Relaxed structures from a DFT study of CCO adsorbed on Ru(0001)

They can include metastable forms and reference structures, such as a clean host or a free molecule. Learned potentials proposed many of the starting structures, and made any amorphous part.

A slab (C2ORu64), relaxed in rev-vdW-DF2 with the first 32 atoms held:
67
Lattice="10.8425 0 0 -5.4212 9.3898 0 0 0 22.5" pbc="T T F"
Ru 0 1.565 6
Ru 2.711 1.565 6
Ru 5.421 1.565 6
Ru 8.132 1.565 6
Ru -1.355 3.912 6
Ru 1.355 3.912 6
Ru 4.066 3.912 6
Ru 6.777 3.912 6
Ru -2.711 6.26 6
Ru 0 6.26 6
Ru 2.711 6.26 6
Ru 5.421 6.26 6
Ru -4.066 8.607 6
Ru -1.355 8.607 6
Ru 1.355 8.607 6
Ru 4.066 8.607 6
Ru 1.355 0.783 8.138
Ru 4.066 0.783 8.138
Ru 6.777 0.783 8.138
Ru 9.487 0.783 8.138
Ru 0 3.13 8.138
Ru 2.711 3.13 8.138
Ru 5.421 3.13 8.138
Ru 8.132 3.13 8.138
Ru -1.355 5.477 8.138
Ru 1.355 5.477 8.138
Ru 4.066 5.477 8.138
Ru 6.777 5.477 8.138
Ru -2.711 7.825 8.138
Ru 0 7.825 8.138
Ru 2.711 7.825 8.138
Ru 5.421 7.825 8.138
Ru 0.007 1.561 10.243
Ru 2.714 1.56 10.276
Ru 5.43 1.562 10.271
Ru 8.143 1.555 10.274
Ru -1.341 3.908 10.274
Ru 1.356 3.909 10.273
Ru 4.08 3.912 10.269
Ru 6.774 3.914 10.267
Ru 5.429 6.248 10.269
Ru -2.704 6.254 10.271
Ru 0.006 6.256 10.268
Ru 2.718 6.256 10.271
Ru -4.06 8.607 10.276
Ru -1.349 8.604 10.268
Ru 1.362 8.604 10.268
Ru 4.069 8.609 10.272
Ru 4.055 0.782 12.333
Ru 6.795 0.782 12.335
Ru 5.423 3.115 12.332
Ru 8.103 3.147 12.326
Ru 2.75 3.15 12.328
Ru -1.345 5.462 12.335
Ru 1.352 5.464 12.334
Ru 4.062 5.48 12.33
Ru 6.791 5.483 12.332
Ru -2.716 7.835 12.333
Ru 0.003 7.823 12.329
Ru 2.721 7.834 12.334
Ru 5.424 7.781 12.328
Ru 1.426 0.742 12.387
Ru 9.421 0.741 12.391
Ru 0.003 3.209 12.39
C 0.004 1.563 13.647
C -0.001 1.566 14.978
O -0.004 1.569 16.143

A slab (C2ORu64), relaxed in rev-vdW-DF2 with the first 32 atoms held:
67
Lattice="10.8425 0 0 -5.4212 9.3898 0 0 0 22.5" pbc="T T F"
Ru 0 1.565 6
Ru 2.711 1.565 6
Ru 5.421 1.565 6
Ru 8.132 1.565 6
Ru -1.355 3.912 6
Ru 1.355 3.912 6
Ru 4.066 3.912 6
Ru 6.777 3.912 6
Ru -2.711 6.26 6
Ru 0 6.26 6
Ru 2.711 6.26 6
Ru 5.421 6.26 6
Ru -4.066 8.607 6
Ru -1.355 8.607 6
Ru 1.355 8.607 6
Ru 4.066 8.607 6
Ru 1.355 0.783 8.138
Ru 4.066 0.783 8.138
Ru 6.777 0.783 8.138
Ru 9.487 0.783 8.138
Ru 0 3.13 8.138
Ru 2.711 3.13 8.138
Ru 5.421 3.13 8.138
Ru 8.132 3.13 8.138
Ru -1.355 5.477 8.138
Ru 1.355 5.477 8.138
Ru 4.066 5.477 8.138
Ru 6.777 5.477 8.138
Ru -2.711 7.825 8.138
Ru 0 7.825 8.138
Ru 2.711 7.825 8.138
Ru 5.421 7.825 8.138
Ru 0.007 1.561 10.243
Ru 2.714 1.56 10.276
Ru 5.43 1.562 10.271
Ru 8.144 1.555 10.275
Ru -1.341 3.907 10.274
Ru 1.356 3.909 10.273
Ru 4.08 3.912 10.269
Ru 6.775 3.914 10.267
Ru 5.429 6.248 10.269
Ru -2.703 6.254 10.271
Ru 0.006 6.256 10.268
Ru 2.718 6.256 10.271
Ru -4.059 8.607 10.276
Ru -1.348 8.603 10.268
Ru 1.362 8.604 10.268
Ru 4.069 8.609 10.273
Ru 4.056 0.782 12.333
Ru 6.795 0.782 12.335
Ru 2.751 3.15 12.328
Ru 5.424 3.114 12.332
Ru 8.103 3.147 12.326
Ru -1.345 5.462 12.335
Ru 1.353 5.464 12.334
Ru 4.062 5.48 12.33
Ru 6.792 5.483 12.332
Ru -2.715 7.834 12.333
Ru 0.004 7.823 12.329
Ru 2.721 7.834 12.334
Ru 5.424 7.78 12.328
Ru 1.427 0.741 12.385
Ru 9.422 0.74 12.393
Ru 0.004 3.208 12.392
C 0.005 1.562 13.647
C 0.058 1.545 14.977
O 0.106 1.53 16.141

A slab (C2ORu64), relaxed in rev-vdW-DF2 with the first 32 atoms held:
67
Lattice="10.8425 0 0 -5.4212 9.3898 0 0 0 22.5" pbc="T T F"
Ru 0 1.565 6
Ru 2.711 1.565 6
Ru 5.421 1.565 6
Ru 8.132 1.565 6
Ru -1.355 3.912 6
Ru 1.355 3.912 6
Ru 4.066 3.912 6
Ru 6.777 3.912 6
Ru -2.711 6.26 6
Ru 0 6.26 6
Ru 2.711 6.26 6
Ru 5.421 6.26 6
Ru -4.066 8.607 6
Ru -1.355 8.607 6
Ru 1.355 8.607 6
Ru 4.066 8.607 6
Ru 1.355 0.783 8.138
Ru 4.066 0.783 8.138
Ru 6.777 0.783 8.138
Ru 9.487 0.783 8.138
Ru 0 3.13 8.138
Ru 2.711 3.13 8.138
Ru 5.421 3.13 8.138
Ru 8.132 3.13 8.138
Ru -1.355 5.477 8.138
Ru 1.355 5.477 8.138
Ru 4.066 5.477 8.138
Ru 6.777 5.477 8.138
Ru -2.711 7.825 8.138
Ru 0 7.825 8.138
Ru 2.711 7.825 8.138
Ru 5.421 7.825 8.138
Ru -1.361 3.916 10.245
Ru 4.084 3.916 10.247
Ru -4.06 8.59 10.247
Ru 0.006 1.56 10.272
Ru 2.716 1.562 10.27
Ru 5.425 1.565 10.271
Ru 8.142 1.564 10.272
Ru 1.362 3.91 10.272
Ru 6.784 3.904 10.273
Ru -2.7 6.258 10.273
Ru 0.005 6.252 10.272
Ru 2.719 6.252 10.271
Ru 5.424 6.258 10.271
Ru -1.354 8.604 10.271
Ru 1.363 8.603 10.264
Ru 4.077 8.604 10.271
Ru 4.101 0.762 12.335
Ru 6.778 0.781 12.331
Ru 9.457 0.759 12.338
Ru 5.425 3.129 12.328
Ru 8.133 3.128 12.328
Ru -1.353 5.477 12.328
Ru 1.36 5.515 12.337
Ru 4.069 5.476 12.328
Ru 6.779 5.476 12.331
Ru -2.708 7.822 12.328
Ru 0.002 7.825 12.331
Ru 2.71 7.825 12.33
Ru 5.424 7.823 12.328
Ru 1.361 0.801 12.382
Ru 0.017 3.12 12.382
Ru 2.697 3.116 12.382
C 1.357 2.346 13.781
C 1.363 2.351 15.106
O 1.368 2.355 16.273

A slab (C2ORu64), relaxed in rev-vdW-DF2 with the first 32 atoms held:
67
Lattice="10.8425 0 0 -5.4212 9.3898 0 0 0 22.5" pbc="T T F"
Ru 0 1.565 6
Ru 2.711 1.565 6
Ru 5.421 1.565 6
Ru 8.132 1.565 6
Ru -1.355 3.912 6
Ru 1.355 3.912 6
Ru 4.066 3.912 6
Ru 6.777 3.912 6
Ru -2.711 6.26 6
Ru 0 6.26 6
Ru 2.711 6.26 6
Ru 5.421 6.26 6
Ru -4.066 8.607 6
Ru -1.355 8.607 6
Ru 1.355 8.607 6
Ru 4.066 8.607 6
Ru 1.355 0.783 8.138
Ru 4.066 0.783 8.138
Ru 6.777 0.783 8.138
Ru 9.487 0.783 8.138
Ru 0 3.13 8.138
Ru 2.711 3.13 8.138
Ru 5.421 3.13 8.138
Ru 8.132 3.13 8.138
Ru -1.355 5.477 8.138
Ru 1.355 5.477 8.138
Ru 4.066 5.477 8.138
Ru 6.777 5.477 8.138
Ru -2.711 7.825 8.138
Ru 0 7.825 8.138
Ru 2.711 7.825 8.138
Ru 5.421 7.825 8.138
Ru -2.703 6.256 10.243
Ru 0.007 1.559 10.271
Ru 2.717 1.561 10.268
Ru 5.429 1.561 10.271
Ru 8.14 1.553 10.269
Ru -1.349 3.912 10.276
Ru 1.362 3.909 10.268
Ru 4.072 3.909 10.268
Ru 6.78 3.914 10.273
Ru 0.003 6.255 10.276
Ru 2.719 6.257 10.271
Ru 5.433 6.25 10.274
Ru -4.052 8.602 10.274
Ru -1.355 8.604 10.273
Ru 1.369 8.607 10.269
Ru 4.064 8.609 10.267
Ru 1.365 0.767 12.335
Ru 4.063 0.769 12.334
Ru 6.772 0.785 12.33
Ru 9.502 0.788 12.332
Ru -0.005 3.14 12.333
Ru 2.714 3.128 12.329
Ru 5.431 3.139 12.334
Ru 8.134 3.085 12.328
Ru 1.344 5.477 12.333
Ru 4.084 5.476 12.335
Ru 0.04 7.845 12.328
Ru 2.713 7.809 12.332
Ru 5.393 7.841 12.326
Ru -1.284 5.436 12.387
Ru 6.71 5.435 12.391
Ru -2.708 7.904 12.391
C -2.707 6.258 13.647
C -2.711 6.254 14.978
O -2.714 6.25 16.143
